Relaxed structures from a DFT study of Ru(EtCp)2 adsorbed on bare InP(110)

They can include metastable forms and reference structures, such as a clean host or a free molecule. Learned potentials proposed many of the starting structures, and made any amorphous part.

A slab (C14H18In30P30Ru), relaxed in r2SCAN+rVV10 with the first 24 atoms held:
93
Lattice="12.4857 0 0 0 11.7716 0 0 0 33" pbc="T T F"
P 2.082 1.655 5
P 6.243 1.657 5.001
P 10.404 1.655 5
P 2.081 7.543 5.002
P 6.243 7.545 5.001
P 10.405 7.543 5.002
In 0 0.414 5.651
In 4.163 0.413 5.651
In 8.323 0.413 5.651
In 0 6.3 5.651
In 4.162 6.301 5.651
In 8.323 6.301 5.651
In 2.083 2.927 7.23
In 6.243 2.928 7.231
In 10.403 2.927 7.23
In 2.08 8.813 7.234
In 6.243 8.815 7.232
In 10.406 8.813 7.234
P 0 4.403 7.308
P 4.162 4.407 7.311
P 8.323 4.407 7.311
P 0 10.293 7.313
P 4.161 10.292 7.313
P 8.325 10.292 7.313
In 0 0.005 9.395
P 2.09 1.493 9.382
P 6.248 1.49 9.374
P 10.404 1.498 9.387
In 4.154 5.914 9.38
In 8.322 5.907 9.38
In 12.48 5.9 9.379
P 2.071 7.407 9.398
P 6.242 7.408 9.399
P 10.402 7.403 9.393
In 4.168 11.768 9.396
In 8.331 11.762 9.419
P 4.154 4.413 11.44
P 8.316 4.387 11.43
P 12.482 4.363 11.421
In 2.086 2.916 11.529
In 6.227 2.928 11.503
P 4.172 10.295 11.493
P 8.333 10.324 11.536
P 12.482 10.302 11.485
In 10.384 2.897 11.553
In 2.082 8.827 11.56
In 6.268 8.826 11.562
In 10.402 8.819 11.554
In 4.149 0.45 13.122
In 0.064 6.234 13.075
In 8.333 6.25 13.105
In 4.188 6.288 13.112
In 12.458 0.42 13.162
In 8.305 0.378 13.322
P 6.206 1.732 13.74
P 10.457 7.437 13.718
P 2.064 1.673 13.776
P 10.399 1.697 13.804
P 2.1 7.516 13.777
P 6.271 7.518 13.786
H 11.934 10.046 14.745
H 8.838 9.043 15.003
H 6.726 10.72 15.131
C 8.783 9.944 15.592
C 7.686 10.879 15.603
C 12.213 10.297 15.776
H 12.336 11.38 15.878
H 0.69 9.821 15.972
H 8.821 7.014 16.291
C 8.021 0.159 16.532
C 9.796 10.425 16.48
H 11.032 8.707 16.611
C 11.127 9.789 16.728
H 7.409 1.02 16.754
H 7.587 5.927 16.935
H 9.283 5.443 16.963
C 9.32 11.652 17.048
C 8.606 6.291 17.081
H 6.126 7.785 17.359
Ru 7.947 10.036 17.591
H 9.864 0.495 17.75
H 11.43 9.981 17.761
C 6.619 8.39 18.106
C 8.777 6.938 18.45
H 5.156 10.056 18.428
H 9.821 7.233 18.595
C 7.905 8.132 18.679
C 6.105 9.601 18.666
H 8.56 6.199 19.231
C 8.181 9.204 19.587
C 7.072 10.104 19.585
H 9.08 9.304 20.179
H 6.984 11.007 20.169

A slab (C14H18In30P30Ru), relaxed in r2SCAN+rVV10 with the first 24 atoms held:
93
Lattice="12.4857 0 0 0 11.7716 0 0 0 33" pbc="T T F"
P 2.082 1.655 5
P 6.243 1.657 5.001
P 10.404 1.655 5
P 2.081 7.543 5.002
P 6.243 7.545 5.001
P 10.405 7.543 5.002
In 0 0.414 5.651
In 4.163 0.413 5.651
In 8.323 0.413 5.651
In 0 6.3 5.651
In 4.162 6.301 5.651
In 8.323 6.301 5.651
In 2.083 2.927 7.23
In 6.243 2.928 7.231
In 10.403 2.927 7.23
In 2.08 8.813 7.234
In 6.243 8.815 7.232
In 10.406 8.813 7.234
P 0 4.403 7.308
P 4.162 4.407 7.311
P 8.323 4.407 7.311
P 0 10.293 7.313
P 4.161 10.292 7.313
P 8.325 10.292 7.313
In 0.001 0.002 9.396
In 8.318 -0.001 9.396
P 2.082 1.496 9.377
P 6.239 1.494 9.382
P 10.399 1.494 9.384
In 4.166 5.906 9.379
In 8.324 5.907 9.384
In 12.479 5.907 9.375
P 2.081 7.399 9.392
P 6.242 7.408 9.397
P 10.403 7.409 9.398
In 4.159 11.763 9.416
P 4.172 4.389 11.43
P 8.32 4.404 11.447
P 12.476 4.382 11.419
In 2.087 2.923 11.519
In 6.247 2.909 11.534
In 10.394 2.92 11.531
P 0.008 10.298 11.49
P 4.149 10.325 11.529
P 8.314 10.294 11.492
In 2.09 8.809 11.554
In 6.218 8.829 11.556
In 10.406 8.828 11.561
In 0.013 0.442 13.138
In 8.317 0.436 13.135
In 12.446 6.248 13.084
In 4.165 6.255 13.101
In 8.322 6.287 13.11
In 4.15 0.378 13.32
P 2.056 7.444 13.744
P 2.068 1.732 13.761
P 6.257 1.701 13.777
P 10.405 1.671 13.777
P 6.233 7.51 13.774
P 10.402 7.522 13.781
H 2.639 9.775 14.716
H 5.319 10.086 14.945
H 0.356 10.253 14.893
C 3.135 10.438 15.412
C 4.569 10.629 15.508
C 0.197 10.294 15.979
H 11.616 10.445 16.151
H 0.734 0.594 16.252
H 0.473 9.301 16.343
C 2.505 11.221 16.433
C 1.031 11.383 16.64
C 4.808 11.519 16.61
H 4.87 7.075 16.717
H 5.773 0.102 16.936
C 3.544 0.111 17.161
H 2.224 7.285 17.197
Ru 3.816 9.714 17.326
C 4.411 7.628 17.523
H 0.818 11.41 17.713
C 3.011 7.744 17.778
H 3.392 0.787 17.989
C 5.102 8.405 18.502
H 6.171 8.525 18.577
H 0.75 9.01 18.768
C 2.822 8.593 18.916
C 4.125 8.999 19.358
C 1.51 8.931 19.551
H 1.903 11.047 19.793
H 1.201 8.09 20.185
H 4.334 9.65 20.193
C 1.536 10.206 20.385
H 0.54 10.451 20.753
H 2.191 10.099 21.251

A slab (C14H18In30P30Ru), relaxed in r2SCAN+rVV10 with the first 24 atoms held:
93
Lattice="12.4857 0 0 0 11.7716 0 0 0 33" pbc="T T F"
P 2.082 1.655 5
P 6.243 1.657 5.001
P 10.404 1.655 5
P 2.081 7.543 5.002
P 6.243 7.545 5.001
P 10.405 7.543 5.002
In 0 0.414 5.651
In 4.163 0.413 5.651
In 8.323 0.413 5.651
In 0 6.3 5.651
In 4.162 6.301 5.651
In 8.323 6.301 5.651
In 2.083 2.927 7.23
In 6.243 2.928 7.231
In 10.403 2.927 7.23
In 2.08 8.813 7.234
In 6.243 8.815 7.232
In 10.406 8.813 7.234
P 0 4.403 7.308
P 4.162 4.407 7.311
P 8.323 4.407 7.311
P 0 10.293 7.313
P 4.161 10.292 7.313
P 8.325 10.292 7.313
In 0.001 0.006 9.393
In 4.167 0.002 9.393
P 2.088 1.497 9.384
P 6.247 1.495 9.382
P 10.404 1.498 9.379
In 0.002 5.903 9.377
In 4.162 5.905 9.386
In 8.322 5.905 9.381
P 2.081 7.404 9.397
P 6.244 7.406 9.394
P 10.405 7.4 9.394
In 8.329 11.765 9.416
P 0.006 4.372 11.42
P 8.314 4.385 11.433
In 2.096 2.921 11.532
In 6.239 2.907 11.535
In 10.394 2.911 11.531
P 4.17 4.409 11.457
In 6.264 8.832 11.549
P 4.169 10.296 11.485
P 8.338 10.318 11.526
P 12.482 10.306 11.486
In 2.079 8.829 11.555
In 10.406 8.814 11.557
In 4.165 0.434 13.131
In 12.474 0.445 13.141
In 0.049 6.241 13.079
In 4.173 6.3 13.115
In 8.321 6.255 13.1
In 8.337 0.354 13.327
P 10.44 7.438 13.73
P 2.083 1.673 13.779
P 6.232 1.687 13.775
P 10.412 1.717 13.777
P 2.084 7.527 13.778
P 6.26 7.531 13.767
H 11.791 10.475 14.789
H 8.951 9.292 14.863
C 8.95 10.19 15.463
H 6.763 10.704 15.615
C 11.524 10.353 15.856
C 7.787 10.948 15.86
H 11.582 9.271 16.001
C 10.111 10.805 16.046
H 8.05 7.022 16.108
H 8.833 5.436 16.271
H 0.077 0.373 16.517
H 1.054 10.676 16.565
C 8.236 0.261 16.683
C 0.052 11.073 16.731
C 9.658 0.178 16.782
C 8.415 6.281 16.824
H 7.609 1.024 17.117
H 10.362 7.138 17.162
H 10.289 0.869 17.318
H 7.554 5.913 17.387
Ru 8.772 10.146 17.631
C 9.463 6.894 17.739
H 12.288 10.947 17.787
H 6.769 8.102 18.215
H 9.772 6.155 18.487
C 8.997 8.124 18.457
C 7.646 8.568 18.637
C 9.836 9.039 19.167
H 10.914 8.978 19.226
C 7.656 9.738 19.456
C 9.014 10.031 19.785
H 6.791 10.303 19.767
H 9.359 10.855 20.391

A slab (C14H18In30P30Ru), relaxed in r2SCAN+rVV10 with the first 24 atoms held:
93
Lattice="12.4857 0 0 0 11.7716 0 0 0 33" pbc="T T F"
P 2.082 1.655 5
P 6.243 1.657 5.001
P 10.404 1.655 5
P 2.081 7.543 5.002
P 6.243 7.545 5.001
P 10.405 7.543 5.002
In 0 0.414 5.651
In 4.163 0.413 5.651
In 8.323 0.413 5.651
In 0 6.3 5.651
In 4.162 6.301 5.651
In 8.323 6.301 5.651
In 2.083 2.927 7.23
In 6.243 2.928 7.231
In 10.403 2.927 7.23
In 2.08 8.813 7.234
In 6.243 8.815 7.232
In 10.406 8.813 7.234
P 0 4.403 7.308
P 4.162 4.407 7.311
P 8.323 4.407 7.311
P 0 10.293 7.313
P 4.161 10.292 7.313
P 8.325 10.292 7.313
In 0.002 0 9.394
In 8.323 0.006 9.395
P 2.081 1.494 9.377
P 6.24 1.498 9.383
P 10.41 1.497 9.385
In 4.158 5.903 9.382
In 8.32 5.902 9.382
In 12.478 5.904 9.382
P 2.077 7.402 9.397
P 6.239 7.4 9.387
P 10.398 7.405 9.397
In 4.163 11.767 9.414
P 4.15 4.383 11.434
P 8.318 4.371 11.428
In 2.066 2.917 11.518
In 6.224 2.9 11.545
In 10.406 2.919 11.535
P 12.478 4.41 11.451
In 6.237 8.82 11.543
P 0.004 10.294 11.488
P 4.167 10.318 11.521
P 8.317 10.304 11.488
In 2.099 8.826 11.555
In 10.401 8.827 11.557
In 12.472 0.441 13.125
In 8.368 6.248 13.079
In 0.008 6.295 13.116
In 4.161 6.254 13.101
In 8.296 0.43 13.155
In 4.146 0.353 13.321
P 6.274 7.454 13.712
P 2.051 1.705 13.754
P 6.231 1.697 13.793
P 10.389 1.669 13.783
P 2.098 7.521 13.777
P 10.408 7.526 13.78
H 4.617 9.244 14.875
H 7.511 10.45 14.951
C 4.613 10.147 15.466
H 2.44 10.739 15.474
C 3.455 10.954 15.774
C 7.169 10.26 15.986
H 7.191 9.171 16.07
C 5.757 10.737 16.108
H 4.015 5.454 16.313
H 4.918 6.98 16.25
C 3.891 0.268 16.607
C 5.299 0.136 16.795
H 8.205 0.21 16.812
C 4.386 6.291 16.911
H 2.477 7.288 16.885
H 9.134 10.483 16.854
H 3.265 1.061 16.985
C 8.134 10.903 16.968
H 5.92 0.815 17.358
H 5.109 5.884 17.621
C 3.237 6.995 17.616
Ru 4.28 10.159 17.617
H 7.805 10.731 17.996
H 2.748 6.295 18.304
C 3.645 8.206 18.396
H 1.696 9.273 18.641
H 5.848 7.958 18.73
C 4.946 8.527 18.901
C 2.753 9.227 18.858
C 3.491 10.161 19.644
C 4.853 9.73 19.667
H 3.097 11.041 20.127
H 5.665 10.223 20.178

A slab (C14H18In30P30Ru), relaxed in r2SCAN+rVV10 with the first 24 atoms held:
93
Lattice="12.4857 0 0 0 11.7716 0 0 0 33" pbc="T T F"
P 2.082 1.655 5
P 6.243 1.657 5.001
P 10.404 1.655 5
P 2.081 7.543 5.002
P 6.243 7.545 5.001
P 10.405 7.543 5.002
In 0 0.414 5.651
In 4.163 0.413 5.651
In 8.323 0.413 5.651
In 0 6.3 5.651
In 4.162 6.301 5.651
In 8.323 6.301 5.651
In 2.083 2.927 7.23
In 6.243 2.928 7.231
In 10.403 2.927 7.23
In 2.08 8.813 7.234
In 6.243 8.815 7.232
In 10.406 8.813 7.234
P 0 4.403 7.308
P 4.162 4.407 7.311
P 8.323 4.407 7.311
P 0 10.293 7.313
P 4.161 10.292 7.313
P 8.325 10.292 7.313
In 0.011 0.007 9.385
In 8.329 0.02 9.391
P 2.089 1.499 9.38
P 6.24 1.506 9.396
P 10.416 1.5 9.383
In 4.144 5.901 9.383
In 8.315 5.907 9.375
In 12.48 5.885 9.39
P 2.068 7.399 9.395
P 6.228 7.398 9.388
P 10.403 7.384 9.377
In 4.165 11.764 9.43
P 8.332 4.376 11.42
P 8.332 10.271 11.444
In 2.055 2.888 11.542
In 10.397 2.892 11.548
In 6.198 2.977 11.509
P 4.11 4.418 11.464
P 12.471 4.396 11.469
In 2.111 8.834 11.543
In 6.227 8.834 11.535
In 10.415 8.803 11.521
P 0.003 10.276 11.452
P 4.162 10.343 11.546
In 12.439 0.387 13.107
In 0.028 6.302 13.111
In 4.167 6.333 13.102
In 8.404 6.263 13.051
In 8.337 0.276 13.22
In 4.09 0.283 13.472
P 6.256 1.586 13.624
P 6.316 7.473 13.698
P 10.376 1.623 13.789
P 1.985 1.654 13.762
P 10.431 7.544 13.763
P 2.093 7.561 13.785
H 3.433 3.961 14.596
H 6.055 4.702 14.625
H 4.981 9.502 14.559
C 5.196 10.309 15.244
H 8.406 3.752 15.257
C 4.129 3.878 15.419
C 5.498 4.268 15.442
H 7.381 10.153 15.454
H 8.152 5.479 15.64
Ru 5.317 2.134 15.714
C 6.46 10.665 15.713
C 4.229 11.161 15.839
H 3.163 10.976 15.871
C 8.421 4.501 16.054
H 8.647 1.477 16.331
H 9.444 4.578 16.422
H 9.132 11.564 16.507
C 3.805 3.305 16.703
C 6.058 3.885 16.704
C 6.32 11.706 16.673
C 4.928 0.246 16.781
C 8.729 0.655 17.044
H 2.837 2.923 16.987
C 7.454 4.136 17.173
C 4.986 3.325 17.49
C 7.374 0.334 17.663
H 4.46 0.588 17.696
H 7.814 3.257 17.714
H 9.462 0.932 17.804
H 7.423 4.95 17.907
H 7.015 1.188 18.244
H 7.496 11.283 18.38
H 5.089 2.946 18.497
